Relaxed surfaces of Nb9N8Hg2 (R3m)

Miller indices refer to the conventional cell with roughly a = 3.0 Å, c = 91.6 Å. A slab's termination, or an adsorbate's site, needn't be the most stable one. Unless it was free, the lattice is the bulk crystal's, which may come from another functional.

A (0001) slab (2 Hg, 8 N and 9 Nb atoms), relaxed in r2SCAN:
19
Lattice="2.9641 0 0 -1.482 2.567 0 0 0 42.7514" pbc="T T F"
Hg 0 0 7.347
Nb 0 1.711 9.9
N 1.482 0.856 11.346
Nb 0 1.711 12.755
N 1.482 0.856 14.199
Nb 0 1.711 15.632
N 1.482 0.856 17.069
Nb 0 1.711 18.504
N 1.482 0.856 19.94
Nb 0 1.711 21.376
N 1.482 0.856 22.812
Nb 0 1.711 24.248
N 1.482 0.856 25.683
Nb 0 1.711 27.12
N 1.482 0.856 28.554
Nb 0 1.711 29.998
N 1.482 0.856 31.407
Nb 0 1.711 32.853
Hg 0 0 35.406
